Relaxed structures: Fm-3m Al(111) on P21/c MoO2(010)

4 cells of Al(111) on 1 of MoO2(010), with [1-10] along [100]; the film is strained by +0.2% and −1.9% in the plane and +0.8% along its normal. The learned potential PET-MAD placed the film on the substrate, for up to three pairs of terminations. DFT then relaxed up to 6 Å on each side of the interface, with the rest of the substrate held and the rest of the film rigid, and the same atoms of each slab alone.

The interface (Al24Mo10O20), relaxed in r2SCAN+rVV10:
54
Lattice="5.5338 0 0 -2.6986 4.8711 0 0 0 38.4" pbc="T T F"
O 0.161 0.01 6.741
O -0.855 2.703 7.035
Mo 4.905 1.095 8.088
Mo -1.967 3.765 8.184
O 3.235 1.938 8.953
O 1.826 4.236 9.018
O 0.453 1.832 9.411
O -0.8 4.432 9.482
Mo 2.061 1.383 10.504
Mo 0.754 3.479 10.564
O 3.636 0.439 11.445
O 2.386 3.035 11.558
O 0.956 0.585 11.864
O -0.492 2.874 11.952
Mo 4.865 1.039 12.906
Mo -2.03 3.832 12.982
O 3.303 1.988 13.896
O 1.862 4.259 14
O 0.431 1.824 14.333
O -0.82 4.413 14.44
Mo 2.099 1.382 15.315
Mo 0.775 3.484 15.386
O 3.629 0.479 16.277
O 2.353 2.963 16.619
O 1.051 0.703 16.966
O -0.336 2.908 17.029
Mo 4.779 0.966 17.907
Al 1.313 2.33 18.049
Mo -1.954 3.875 18.078
O 1.487 3.985 18.827
O 2.926 1.72 18.892
Al 0.139 4.813 19.812
Al -1.311 2.455 20.196
Al 0.237 0.256 20.3
Al 1.541 0.923 22.446
Al 4.234 0.856 22.423
Al 0.173 3.314 22.354
Al 2.913 3.334 22.453
Al 0.116 1.712 24.729
Al 2.883 1.712 24.729
Al -1.233 4.148 24.729
Al 1.534 4.148 24.729
Al 0.093 0.089 27.045
Al 2.86 0.089 27.045
Al -1.256 2.524 27.045
Al 1.511 2.524 27.045
Al 1.476 0.916 29.354
Al 4.243 0.916 29.354
Al 0.127 3.351 29.354
Al 2.894 3.351 29.354
Al 0.102 1.741 31.684
Al 2.869 1.741 31.684
Al -1.247 4.177 31.684
Al 1.519 4.177 31.684

The strained slab of Fm-3m Al(111) alone (Al24), relaxed in r2SCAN+rVV10:
24
Lattice="5.5338 0 0 -2.6986 4.8711 0 0 0 25.6" pbc="T T F"
Al 0.094 0.038 6.962
Al 2.861 0.038 6.962
Al -1.255 2.474 6.962
Al 1.512 2.474 6.962
Al 1.485 0.862 9.322
Al 4.252 0.862 9.322
Al 0.136 3.298 9.322
Al 2.902 3.298 9.322
Al 0.095 1.688 11.642
Al 2.862 1.688 11.642
Al -1.254 4.124 11.642
Al 1.513 4.124 11.642
Al 0.072 0.065 13.957
Al 2.839 0.065 13.957
Al -1.277 2.5 13.957
Al 1.49 2.5 13.957
Al 1.455 0.892 16.267
Al 4.222 0.892 16.267
Al 0.106 3.327 16.267
Al 2.873 3.327 16.267
Al 0.081 1.717 18.596
Al 2.848 1.717 18.596
Al -1.269 4.153 18.596
Al 1.498 4.153 18.596
